Relaxed structures from a DFT study of S on As's site at the intrinsic stacking fault on (111) in GaAs (F-43m)

They can include metastable forms, forms that only their symmetry keeps from distorting, and reference structures, such as a clean host or a free molecule. Many lattices were held, and may come from another functional. Learned potentials proposed many of the starting structures, and made any amorphous part.

A periodic cell with the fault and a point defect at one site (95 As, 96 Ga and 1 S atoms, charge +1), relaxed in r2SCAN:
192
Lattice="12.0318 -6.9465 0 0 13.8931 0 0 0 26.2312" pbc="T T T"
As 6.02 -3.476 2.44
As 10.028 -3.474 2.438
As 0.001 -0.001 2.436
As 4.011 -0.001 2.438
As 8.022 -0.001 2.433
As 2.006 3.473 2.437
As 6.013 3.471 2.439
As 10.027 3.473 2.437
As 0.001 6.95 2.439
As 4.011 6.946 2.433
As 8.022 6.946 2.437
As 2.006 10.419 2.437
Ga 6.018 -1.159 3.249
Ga 10.028 -1.157 3.249
Ga 0.001 2.314 3.25
Ga 8.021 2.314 3.249
Ga 2.007 5.79 3.248
Ga 6.015 5.787 3.248
Ga 10.028 5.789 3.25
Ga 4.013 9.261 3.249
Ga 8.026 -4.634 3.257
Ga 2.005 -1.158 3.25
Ga 4.008 2.313 3.257
Ga 0.001 9.266 3.257
As 8.028 -4.635 5.721
As 2.008 -1.16 5.713
As 6.02 -1.16 5.708
As 10.028 -1.156 5.708
As 0.001 2.316 5.713
As 4.006 2.311 5.721
As 8.02 2.312 5.708
As 2.008 5.79 5.707
As 6.015 5.786 5.707
As 10.026 5.787 5.713
As 0.002 9.267 5.721
As 4.014 9.259 5.708
Ga 10.037 -5.795 6.531
Ga 4.017 -2.319 6.518
Ga 8.025 -2.315 6.524
Ga 1.997 1.151 6.531
Ga 6.017 1.154 6.524
Ga 10.026 1.158 6.524
Ga 0.002 4.636 6.518
Ga 4.01 4.631 6.524
Ga 8.018 4.627 6.518
Ga 2.009 8.105 6.524
Ga 6.018 8.1 6.524
Ga 0.001 11.587 6.531
As 10.021 -5.786 9.009
As 4.019 -2.321 8.976
As 8.022 -2.314 8.983
As 2.012 1.16 9.009
As 6.019 1.154 8.983
As 10.026 1.155 8.983
As 0.001 4.638 8.976
As 4.012 4.632 8.983
As 8.016 4.625 8.976
As 2.009 8.102 8.983
As 6.015 8.102 8.983
As 0.001 11.57 9.009
Ga 6.023 -3.477 9.805
Ga 10.031 -3.46 9.8
Ga 0.002 -0.001 9.776
Ga 4.023 -0.011 9.799
Ga 8.023 -0.001 9.811
Ga 2.004 3.487 9.799
Ga 6.013 3.468 9.804
Ga 10.014 3.468 9.8
Ga 4.013 6.945 9.811
Ga 8.012 6.935 9.8
Ga 0.002 6.951 9.804
Ga 2.021 10.414 9.799
As 6.021 -3.477 12.273
As 10.049 -3.477 12.268
S -0.001 0 12.281
As 3.998 -0.018 12.268
As 8.022 -0.001 12.28
As 1.985 3.469 12.267
As 6.012 3.469 12.272
As 10.019 3.492 12.268
As 4.011 6.946 12.28
As 8.035 6.928 12.268
As 0.001 6.951 12.273
As 2.014 10.44 12.268
Ga 9.999 -5.774 13.114
Ga 4.023 -2.324 13.121
Ga 8.024 -2.325 13.113
Ga 2.032 1.171 13.113
Ga 6.008 1.158 13.113
Ga 10.033 1.163 13.113
Ga 0 4.644 13.121
Ga 4.009 4.622 13.112
Ga 8.009 4.622 13.121
Ga 2 8.11 13.113
Ga 6.025 8.104 13.113
Ga 0 11.548 13.115
As 10.039 -5.796 15.566
As 4.017 -2.319 15.577
As 8.023 -2.317 15.573
As 1.993 1.15 15.567
As 6.014 1.156 15.573
As 10.027 1.16 15.573
As 0 4.638 15.577
As 4.009 4.63 15.573
As 8.015 4.627 15.577
As 2.006 8.106 15.573
As 6.019 8.103 15.573
As 0 11.592 15.567
Ga 6.023 -3.477 16.402
Ga 10.03 -3.468 16.392
Ga 0 0 16.412
Ga 4.014 -0.005 16.393
Ga 8.022 0 16.397
Ga 2.003 3.479 16.392
Ga 6.01 3.469 16.401
Ga 10.021 3.473 16.392
Ga 4.011 6.947 16.397
Ga 8.019 6.941 16.392
Ga 0.001 6.954 16.401
Ga 2.012 10.42 16.393
As 6.015 -3.473 18.85
As 10.025 -3.477 18.844
As 4.007 0.002 18.844
As 8.02 0 18.847
As 2.005 3.47 18.843
As 6.015 3.474 18.849
As 10.029 3.475 18.843
As -0.001 6.947 18.85
As 4.01 6.947 18.846
As 8.024 6.949 18.843
As 2.001 10.422 18.844
As -0.001 0 18.856
Ga 8.02 -4.63 19.668
Ga 2.008 -1.159 19.669
Ga 6.014 -1.156 19.665
Ga 10.026 -1.159 19.665
Ga 0 2.319 19.669
Ga 4.011 2.316 19.667
Ga 8.022 2.317 19.664
Ga 2.005 5.788 19.664
Ga 6.017 5.79 19.664
Ga 10.024 5.788 19.669
Ga -0.001 9.262 19.668
Ga 4.009 9.263 19.665
As 8.021 -4.631 22.121
As 2.005 -1.157 22.122
As 6.014 -1.156 22.119
As 10.025 -1.159 22.119
As -0.001 2.317 22.121
As 4.01 2.316 22.12
As 8.022 2.317 22.118
As 2.005 5.788 22.118
As 6.017 5.791 22.118
As 10.026 5.789 22.122
As -0.001 9.263 22.12
As 4.008 9.263 22.119
Ga 10.026 -5.788 22.939
Ga 4.011 -2.315 22.94
Ga 8.019 -2.315 22.937
Ga 2.005 1.159 22.939
Ga 6.016 1.16 22.937
Ga 10.026 1.158 22.937
Ga 0 4.633 22.94
Ga 4.011 4.632 22.937
Ga 8.02 4.632 22.939
Ga 2.004 8.104 22.937
Ga 6.015 8.106 22.937
Ga 0 11.578 22.939
As 10.026 -5.789 25.394
As 4.011 -2.316 25.396
As 8.021 -2.316 25.393
As 2.005 1.158 25.394
As 6.016 1.158 25.393
As 10.026 1.157 25.392
As 0 4.632 25.396
As 4.011 4.631 25.392
As 8.02 4.631 25.396
As 2.005 8.104 25.393
As 6.016 8.105 25.393
As 0 11.578 25.394
Ga 6.017 -3.474 26.212
Ga 10.026 -3.473 26.21
Ga 0 0 26.209
Ga 4.011 0.001 26.21
Ga 8.021 0 26.207
Ga 2.006 3.474 26.21
Ga 6.015 3.473 26.212
Ga 10.027 3.473 26.21
Ga 0 6.948 26.212
Ga 4.011 6.947 26.207
Ga 8.021 6.947 26.21
Ga 2.005 10.42 26.21

A periodic cell with the fault and a point defect at one site (95 As, 96 Ga and 1 S atoms, charge +1), relaxed in r2SCAN:
192
Lattice="12.0318 -6.9465 0 0 13.8931 0 0 0 26.2312" pbc="T T T"
As 6.018 -3.473 2.438
As 10.027 -3.473 2.434
As 0.002 0 2.437
As 4.012 0 2.437
As 8.023 0 2.438
As 2.007 3.473 2.437
As 6.018 3.474 2.434
As 10.028 3.473 2.438
As 0.002 6.947 2.438
As 4.012 6.947 2.438
As 8.023 6.946 2.438
As 2.007 10.419 2.434
Ga 8.024 -4.632 3.253
Ga 2.007 -1.158 3.251
Ga 6.018 -1.158 3.252
Ga 10.029 -1.158 3.253
Ga 0.001 2.316 3.251
Ga 4.014 2.316 3.251
Ga 8.022 2.315 3.254
Ga 2.007 5.789 3.252
Ga 6.017 5.788 3.254
Ga 10.029 5.789 3.253
Ga 0.002 9.263 3.254
Ga 4.013 9.263 3.253
As 8.025 -4.632 5.712
As 2.008 -1.159 5.711
As 6.018 -1.158 5.71
As 10.031 -1.159 5.712
As 0.002 2.316 5.711
As 4.014 2.316 5.711
As 8.021 2.314 5.712
As 2.008 5.789 5.71
As 6.016 5.787 5.712
As 10.029 5.789 5.71
As 0.002 9.264 5.712
As 4.013 9.264 5.712
Ga 10.031 -5.791 6.527
Ga 4.014 -2.313 6.528
Ga 8.024 -2.316 6.523
Ga 2.008 1.158 6.519
Ga 6.016 1.156 6.528
Ga 10.029 1.158 6.524
Ga 0.006 4.63 6.528
Ga 4.01 4.63 6.528
Ga 8.024 4.631 6.523
Ga 2.008 8.105 6.523
Ga 6.019 8.104 6.524
Ga 0.002 11.58 6.527
As 10.031 -5.79 8.989
As 4.012 -2.312 8.989
As 8.021 -2.315 8.981
As 2.007 1.158 8.982
As 6.014 1.156 8.989
As 10.028 1.158 8.981
As 0.005 4.629 8.989
As 4.009 4.629 8.989
As 8.025 4.632 8.981
As 2.007 8.102 8.98
As 6.018 8.104 8.982
As 0.002 11.581 8.989
Ga 6.018 -3.474 9.801
Ga 10.026 -3.472 9.797
Ga 0.009 0.004 9.809
Ga 4.005 0.004 9.811
Ga 8.023 0 9.801
Ga 2.007 3.465 9.811
Ga 6.02 3.475 9.798
Ga 10.028 3.473 9.801
Ga 0.002 6.947 9.801
Ga 4.013 6.947 9.801
Ga 8.023 6.947 9.801
Ga 2.007 10.417 9.797
As 6.017 -3.475 12.274
As 10.02 -3.469 12.269
As 4.017 -0.003 12.302
As 8.023 0 12.273
As 2.006 3.48 12.302
As 6.023 3.477 12.269
As 10.026 3.472 12.273
As 0 6.947 12.273
As 4.011 6.947 12.273
As 8.02 6.946 12.273
As 12.027 6.943 12.3
As 2.006 10.412 12.268
Ga 10.015 -5.779 13.094
Ga 8.016 -2.313 13.1
Ga 12.017 -2.312 13.095
Ga 2.006 1.158 13.07
Ga 6.027 1.168 13.094
Ga 10.026 1.157 13.1
Ga 4.025 4.635 13.095
Ga 8.026 4.633 13.1
Ga 2.005 8.098 13.1
Ga 6.016 8.104 13.1
Ga 0.004 11.563 13.094
Ga 4.007 11.562 13.094
As 10.037 -5.772 15.562
As 8.015 -2.313 15.568
As 12.022 -2.334 15.562
S 2.004 1.158 15.571
As 6.002 1.174 15.562
As 10.025 1.158 15.568
As 4.018 4.612 15.562
As 8.024 4.634 15.569
As 2.004 8.099 15.568
As 6.015 8.104 15.568
As 0.019 11.58 15.561
As 3.989 11.58 15.562
Ga 6.012 -3.468 16.399
Ga 10.014 -3.466 16.409
Ga 4.037 -0.017 16.402
Ga 8.014 0 16.4
Ga 2.004 3.505 16.402
Ga 6.026 3.48 16.409
Ga 10.028 3.479 16.399
Ga 0.002 6.942 16.399
Ga 4.006 6.942 16.4
Ga 8.026 6.946 16.4
Ga 12.003 6.931 16.401
Ga 2.005 10.407 16.409
As 0.015 0.01 18.842
As 3.99 0.01 18.843
As 8.017 0.004 18.848
As 12.027 -0.003 18.847
As 2.003 3.452 18.843
As 10.028 3.473 18.847
As 4.011 6.943 18.848
As 8.02 6.95 18.848
As 6.009 10.419 18.847
As 10.018 -3.47 18.854
As 6.019 3.477 18.854
As 2.003 10.413 18.854
Ga 12.019 -4.625 19.675
Ga 6.013 -1.158 19.657
Ga 10.022 -1.155 19.674
Ga 4.019 2.321 19.676
Ga 8.023 2.317 19.674
Ga 12.029 2.312 19.674
Ga 2.003 5.788 19.657
Ga 6.016 5.791 19.674
Ga 10.025 5.789 19.657
Ga 4.01 9.258 19.674
Ga 8.015 9.263 19.674
Ga 2.002 12.723 19.676
As 8.018 -4.63 22.124
As 12.03 -4.631 22.123
As 2.004 -1.157 22.124
As 6.007 -1.154 22.112
As 10.022 -1.156 22.124
As 4.009 2.316 22.124
As 8.022 2.317 22.123
As 12.03 2.313 22.124
As 2.003 5.781 22.112
As 6.017 5.79 22.124
As 10.032 5.793 22.112
As 4.009 9.259 22.124
Ga 10.024 -5.788 22.941
Ga 8.015 -2.312 22.937
Ga 12.029 -2.314 22.941
Ga 2.004 1.158 22.943
Ga 6.017 1.159 22.941
Ga 10.026 1.158 22.945
Ga 4.011 4.633 22.941
Ga 8.025 4.634 22.937
Ga 12.03 4.63 22.941
Ga 2.004 8.099 22.937
Ga 6.015 8.105 22.945
Ga 4.009 11.576 22.941
As 10.027 -5.789 25.394
As 4.011 -2.315 25.394
As 8.018 -2.314 25.392
As 2.005 1.158 25.396
As 6.016 1.158 25.394
As 10.027 1.158 25.397
As 0 4.631 25.394
As 4.011 4.631 25.394
As 8.024 4.633 25.392
As 2.005 8.101 25.391
As 6.016 8.104 25.397
As 0 11.578 25.394
Ga 6.016 -3.473 26.214
Ga 10.025 -3.472 26.209
Ga 0 0 26.213
Ga 4.011 0 26.213
Ga 8.022 0 26.214
Ga 2.006 3.474 26.213
Ga 6.018 3.475 26.209
Ga 10.027 3.474 26.214
Ga 0 6.947 26.214
Ga 4.011 6.947 26.214
Ga 8.022 6.947 26.214
Ga 2.006 10.418 26.209

A periodic cell with the fault and a point defect at one site (95 As, 96 Ga and 1 S atoms, charge +1), relaxed in r2SCAN:
192
Lattice="12.0318 -6.9465 0 0 13.8931 0 0 0 26.2312" pbc="T T T"
As 10.031 -3.477 2.447
As 4.01 -0.001 2.436
As 8.021 -0.001 2.434
As 12.029 0.002 2.434
As 2.003 3.475 2.436
As 6.007 3.47 2.447
As 10.022 3.472 2.434
As 4.008 6.949 2.434
As 8.017 6.945 2.434
As 12.028 6.946 2.436
As 2.003 10.427 2.447
As 6.016 10.418 2.434
Ga 6.017 -1.16 3.245
Ga 8.019 2.313 3.25
Ga 12.028 2.317 3.25
Ga 2.003 5.793 3.245
Ga 6.011 5.79 3.25
Ga 10.022 5.787 3.245
Ga 4.011 9.264 3.25
Ga 8.02 9.26 3.25
Ga 10.027 -1.157 3.25
Ga 2.003 -1.145 3.255
Ga 0.009 2.309 3.255
Ga 3.998 2.31 3.255
As 8.021 -4.631 5.71
As 12.029 -4.628 5.734
As 6.024 -1.16 5.705
As 10.027 -1.155 5.71
As 4.016 2.319 5.733
As 8.024 2.316 5.71
As 2.006 5.797 5.705
As 6.017 5.792 5.71
As 10.022 5.786 5.705
As -0.001 9.262 5.71
As 4.013 9.261 5.71
As 2.008 12.732 5.733
Ga 4.025 -2.319 6.52
Ga 8.027 -2.317 6.527
Ga 2.008 1.159 6.502
Ga 6.027 1.15 6.52
Ga 10.028 1.159 6.531
Ga 0.004 4.645 6.52
Ga 4.009 4.644 6.52
Ga 8.018 4.63 6.527
Ga 12.022 4.629 6.52
Ga 2.006 8.11 6.527
Ga 6.018 8.106 6.532
Ga 10.019 8.097 6.52
As 10.043 -5.773 8.975
As 8.022 -2.312 8.982
As 12.03 -2.332 8.975
S 2.009 1.16 8.989
As 6.007 1.174 8.975
As 10.03 1.16 8.988
As 4.021 4.615 8.975
As 8.029 4.635 8.982
As 2.009 8.102 8.982
As 6.02 8.105 8.988
As 0.023 11.584 8.975
As 3.997 11.582 8.975
Ga 6.019 -3.465 9.82
Ga 10.021 -3.466 9.823
Ga 4.042 -0.015 9.823
Ga 8.018 -0.001 9.819
Ga 2.01 3.507 9.824
Ga 6.03 3.48 9.823
Ga 10.033 3.483 9.82
Ga 0.009 6.944 9.82
Ga 4.009 6.943 9.819
Ga 8.033 6.946 9.82
Ga 12.009 6.933 9.824
Ga 2.01 10.41 9.823
As 6.019 -3.471 12.28
As 10.026 -3.469 12.281
As 0.018 0.009 12.275
As 4.002 0.009 12.275
As 8.024 0.001 12.28
As 2.01 3.459 12.275
As 6.025 3.478 12.281
As 10.032 3.476 12.28
As 0.004 6.947 12.28
As 4.014 6.946 12.28
As 8.027 6.948 12.28
As 2.009 10.415 12.281
Ga 10.027 -5.783 13.104
Ga 8.02 -2.312 13.114
Ga 12.029 -2.314 13.104
Ga 2.01 1.159 13.128
Ga 6.023 1.164 13.104
Ga 10.03 1.159 13.11
Ga 4.021 4.633 13.104
Ga 8.03 4.635 13.114
Ga 2.009 8.099 13.114
Ga 6.02 8.105 13.11
Ga 0.006 11.574 13.104
Ga 4.012 11.573 13.104
As 10.032 -5.79 15.567
As 4.013 -2.312 15.567
As 8.024 -2.315 15.575
As 2.009 1.159 15.582
As 6.016 1.157 15.567
As 10.029 1.158 15.572
As 0.005 4.63 15.567
As 4.011 4.63 15.567
As 8.024 4.631 15.575
As 2.008 8.105 15.575
As 6.018 8.105 15.572
As 0.003 11.581 15.567
Ga 6.018 -3.472 16.394
Ga 10.031 -3.474 16.391
Ga 0.001 -0.001 16.397
Ga 4.016 -0.001 16.398
Ga 8.024 0.001 16.394
Ga 2.008 3.477 16.398
Ga 6.017 3.473 16.391
Ga 10.03 3.474 16.393
Ga 0.003 6.946 16.394
Ga 4.013 6.947 16.394
Ga 8.024 6.948 16.393
Ga 2.008 10.422 16.391
As 10.025 -3.474 18.844
As 4.011 -0.001 18.848
As 8.019 0 18.846
As 2.004 3.474 18.848
As 6.014 3.472 18.844
As 10.026 3.473 18.845
As -0.001 6.944 18.846
As 4.01 6.945 18.846
As 8.021 6.946 18.845
As 12.03 6.945 18.847
As 2.004 10.419 18.844
As 6.014 10.42 18.846
Ga 8.02 -4.631 19.662
Ga 12.03 -4.632 19.663
Ga 6.016 -1.159 19.666
Ga 10.025 -1.159 19.663
Ga 4.01 2.315 19.663
Ga 8.02 2.316 19.662
Ga 2.004 5.789 19.666
Ga 6.016 5.788 19.662
Ga 10.025 5.788 19.665
Ga 0 9.261 19.662
Ga 4.009 9.261 19.663
Ga 2.004 12.734 19.663
As 12.028 -4.632 22.118
As 6.014 -1.16 22.122
As 10.023 -1.16 22.119
As 4.007 2.314 22.119
As 8.017 2.314 22.118
As 12.028 2.314 22.118
As 2.002 5.789 22.122
As 6.012 5.787 22.118
As 10.021 5.786 22.122
As 4.006 9.261 22.119
As 8.018 9.261 22.118
As 2.002 12.733 22.118
Ga 8.02 -2.318 22.938
Ga 12.028 -2.317 22.935
Ga 2.002 1.157 22.933
Ga 6.013 1.157 22.936
Ga 10.023 1.156 22.933
Ga 4.008 4.63 22.936
Ga 8.015 4.629 22.938
Ga 12.028 4.63 22.935
Ga 2.001 8.105 22.938
Ga 6.012 8.103 22.933
Ga 10.023 8.103 22.935
Ga 4.007 11.576 22.935
As 8.021 -2.319 25.397
As 12.028 -2.316 25.394
As 2.001 1.156 25.391
As 6.012 1.156 25.394
As 10.022 1.157 25.391
As 4.006 4.63 25.394
As 8.013 4.628 25.397
As 12.027 4.63 25.394
As 2.001 8.108 25.397
As 6.011 8.103 25.391
As 10.022 8.103 25.394
As 4.007 11.577 25.394
Ga 10.027 -3.477 26.214
Ga 4.006 0 26.205
Ga 8.018 -0.002 26.206
Ga 12.028 0 26.206
Ga 2.001 3.471 26.205
Ga 6.008 3.47 26.215
Ga 10.022 3.472 26.206
Ga 4.006 6.947 26.206
Ga 8.016 6.945 26.206
Ga 12.028 6.946 26.206
Ga 2.001 10.424 26.214
Ga 6.013 10.418 26.206

A periodic cell with the fault and a point defect at one site (95 As, 96 Ga and 1 S atoms, charge +1), relaxed in r2SCAN:
192
Lattice="12.0318 -6.9465 0 0 13.8931 0 0 0 26.2312" pbc="T T T"
As 6.013 -3.471 2.435
As 10.021 -3.489 2.428
S 0 0.001 2.442
As 3.998 0.014 2.428
As 8.021 0.001 2.438
As 2.011 3.457 2.428
As 6.02 3.476 2.435
As 10.045 3.478 2.428
As 0 6.943 2.435
As 4.011 6.947 2.438
As 8.034 6.96 2.428
As 1.988 10.425 2.428
Ga 8.013 -4.625 3.27
Ga 2.032 -1.173 3.27
Ga 6.01 -1.158 3.266
Ga 10.031 -1.161 3.266
Ga 0 2.349 3.271
Ga 4.021 2.322 3.27
Ga 8.024 2.322 3.266
Ga 2.002 5.786 3.266
Ga 6.023 5.788 3.266
Ga 9.999 5.774 3.272
Ga 0.001 9.252 3.27
Ga 4.01 9.269 3.266
As 8.016 -4.628 5.718
As 6.015 -1.154 5.715
As 10.024 -1.16 5.715
As 1.987 -1.146 5.711
As 0 2.295 5.713
As 4.016 2.319 5.718
As 8.025 2.316 5.715
As 2.008 5.787 5.715
As 6.017 5.793 5.715
As 10.045 5.8 5.712
As 0 9.257 5.718
As 4.007 9.262 5.715
Ga 10.016 -5.782 6.544
Ga 4.011 -2.314 6.524
Ga 8.019 -2.313 6.54
Ga 2.017 1.165 6.544
Ga 6.019 1.16 6.54
Ga 10.026 1.156 6.54
Ga 0 4.632 6.525
Ga 4.013 4.634 6.54
Ga 8.021 4.632 6.525
Ga 2.006 8.102 6.54
Ga 6.013 8.106 6.54
Ga 0.001 11.566 6.544
As 10.026 -5.788 8.99
As 4.003 -2.311 8.977
As 8.019 -2.314 8.989
As 2.005 1.159 8.99
As 6.017 1.16 8.989
As 10.026 1.156 8.988
As 0 4.624 8.978
As 4.012 4.633 8.989
As 8.028 4.636 8.978
As 2.005 8.103 8.988
As 6.014 8.106 8.989
As 0 11.578 8.99
Ga 6.011 -3.47 9.808
Ga 10.025 -3.471 9.813
Ga 0 0.001 9.815
Ga 4.012 0.002 9.813
Ga 8.021 0.001 9.816
Ga 2.007 3.476 9.813
Ga 6.021 3.477 9.808
Ga 10.026 3.472 9.813
Ga 0 6.942 9.808
Ga 4.011 6.948 9.815
Ga 8.02 6.948 9.813
Ga 2.006 10.419 9.813
As 6.012 -3.471 12.274
As 10.026 -3.472 12.277
As -0.001 0.001 12.278
As 4.01 0 12.277
As 8.021 0 12.279
As 2.004 3.474 12.277
As 6.018 3.475 12.273
As 10.025 3.474 12.277
As -0.001 6.944 12.273
As 4.01 6.947 12.278
As 8.02 6.947 12.277
As 2.005 10.42 12.276
Ga 10.025 -5.788 13.102
Ga 4.009 -2.315 13.105
Ga 8.018 -2.316 13.102
Ga 2.004 1.158 13.102
Ga 6.015 1.159 13.102
Ga 10.027 1.157 13.102
Ga -0.001 4.631 13.105
Ga 4.011 4.63 13.102
Ga 8.02 4.631 13.105
Ga 2.003 8.104 13.102
Ga 6.014 8.106 13.102
Ga -0.001 11.577 13.102
As 10.026 -5.788 15.568
As 4.011 -2.315 15.572
As 8.02 -2.315 15.569
As 2.005 1.159 15.568
As 6.015 1.16 15.568
As 10.027 1.159 15.568
As -0.001 4.633 15.572
As 4.011 4.631 15.568
As 8.02 4.631 15.572
As 2.004 8.105 15.568
As 6.016 8.106 15.569
As 0 11.578 15.568
Ga 6.017 -3.473 16.391
Ga 10.026 -3.472 16.387
Ga 0 0.001 16.385
Ga 4.01 0.002 16.387
Ga 8.021 0.001 16.385
Ga 2.006 3.474 16.387
Ga 6.014 3.474 16.391
Ga 10.027 3.474 16.387
Ga 0 6.949 16.391
Ga 4.01 6.948 16.385
Ga 8.021 6.948 16.387
Ga 2.005 10.42 16.387
As 6.019 -3.474 18.848
As 10.026 -3.472 18.845
As 0 0.001 18.842
As 4.01 0.001 18.845
As 8.02 0.001 18.841
As 2.005 3.475 18.844
As 6.012 3.473 18.848
As 10.026 3.474 18.845
As 4.01 6.948 18.841
As 8.021 6.948 18.845
As -0.001 6.951 18.848
As 2.005 10.421 18.845
Ga 8.025 -4.632 19.665
Ga 2.004 -1.156 19.656
Ga 6.017 -1.157 19.657
Ga 10.026 -1.155 19.656
Ga 0 2.316 19.656
Ga 4.007 2.315 19.664
Ga 8.02 2.316 19.657
Ga 2.005 5.791 19.657
Ga 6.015 5.79 19.656
Ga 10.027 5.79 19.656
Ga 0 9.268 19.665
Ga 4.011 9.263 19.657
As 8.028 -4.633 22.129
As 2.007 -1.157 22.119
As 6.018 -1.157 22.116
As 10.027 -1.155 22.116
As 0 2.318 22.119
As 4.004 2.313 22.129
As 8.02 2.316 22.116
As 2.006 5.792 22.116
As 6.014 5.79 22.116
As 10.025 5.789 22.119
As 0 9.271 22.129
As 4.012 9.262 22.116
Ga 10.037 -5.793 22.938
Ga 4.015 -2.316 22.928
Ga 8.024 -2.313 22.932
Ga 1.995 1.153 22.938
Ga 6.016 1.158 22.932
Ga 10.026 1.16 22.932
Ga 0 4.637 22.927
Ga 4.009 4.633 22.932
Ga 8.018 4.63 22.928
Ga 2.007 8.107 22.932
Ga 6.017 8.104 22.932
Ga 0 11.591 22.938
As 10.024 -5.786 25.415
As 4.016 -2.318 25.388
As 8.021 -2.313 25.392
As 2.01 1.161 25.415
As 6.019 1.159 25.392
As 10.026 1.157 25.392
As 0 4.638 25.388
As 4.012 4.634 25.392
As 8.017 4.629 25.388
As 2.007 8.104 25.392
As 6.015 8.106 25.392
As 0.001 11.574 25.416
Ga 6.021 -3.474 26.21
Ga 10.029 -3.46 26.202
Ga 0.001 0.001 26.185
Ga 4.021 -0.007 26.203
Ga 8.022 0.001 26.212
Ga 2.004 3.487 26.202
Ga 6.013 3.472 26.21
Ga 10.016 3.47 26.203
Ga 4.012 6.948 26.212
Ga 8.012 6.94 26.203
Ga 0.001 6.952 26.21
Ga 2.018 10.416 26.203
